Relaxed crystal structures

NiTeSe (P3m1), relaxed in r2SCAN+rVV10:
{"group": "P3m1", "cell": {"a": 3.704, "c": 5.085}, "sites": [["Ni", "1a", 0, 0, 0], ["Te", "1b", "1/3", "2/3", 0.2673], ["Se", "1c", "2/3", "1/3", 0.772]]}

La2Ni2Se (R-3m), relaxed in r2SCAN+rVV10:
{"group": "R-3m", "cell": {"a": 4.079, "c": 23.811}, "sites": [["Se", "3a", 0, 0, 0], ["La", "6c", 0, 0, 0.4178], ["Ni", "6c", 0, 0, 0.1686]]}

CsLa2Ni2Se2 (R-3m), relaxed in r2SCAN+rVV10:
{"group": "R-3m", "cell": {"a": 4.236, "c": 37.424}, "sites": [["Cs", "3a", 0, 0, 0], ["Se", "6c", 0, 0, 0.264], ["La", "6c", 0, 0, 0.4486], ["Ni", "6c", 0, 0, 0.1661]]}

La5NiSe4 (R-3m), relaxed in r2SCAN+rVV10:
{"group": "R-3m", "cell": {"a": 4.203, "c": 108.673}, "sites": [["La", "6c", 0, 0, 0.6809], ["Se", "6c", 0, 0, 0.0312], ["La", "6c", 0, 0, 0.3814], ["Se", "6c", 0, 0, 0.7312], ["La", "6c", 0, 0, 0.0812], ["Se", "6c", 0, 0, 0.4312], ["La", "6c", 0, 0, 0.7811], ["Se", "6c", 0, 0, 0.1311], ["La", "6c", 0, 0, 0.4829], ["Ni", "6c", 0, 0, 0.1673]]}

BaLa4NiSe4 (R-3m), relaxed in r2SCAN+rVV10:
{"group": "R-3m", "cell": {"a": 4.252, "c": 111.725}, "sites": [["Ba", "6c", 0, 0, 0.6848], ["Se", "6c", 0, 0, 0.0367], ["La", "6c", 0, 0, 0.3861], ["Se", "6c", 0, 0, 0.7353], ["La", "6c", 0, 0, 0.0846], ["Se", "6c", 0, 0, 0.4339], ["La", "6c", 0, 0, 0.7831], ["Se", "6c", 0, 0, 0.1325], ["La", "6c", 0, 0, 0.4836], ["Ni", "6c", 0, 0, 0.1674]]}
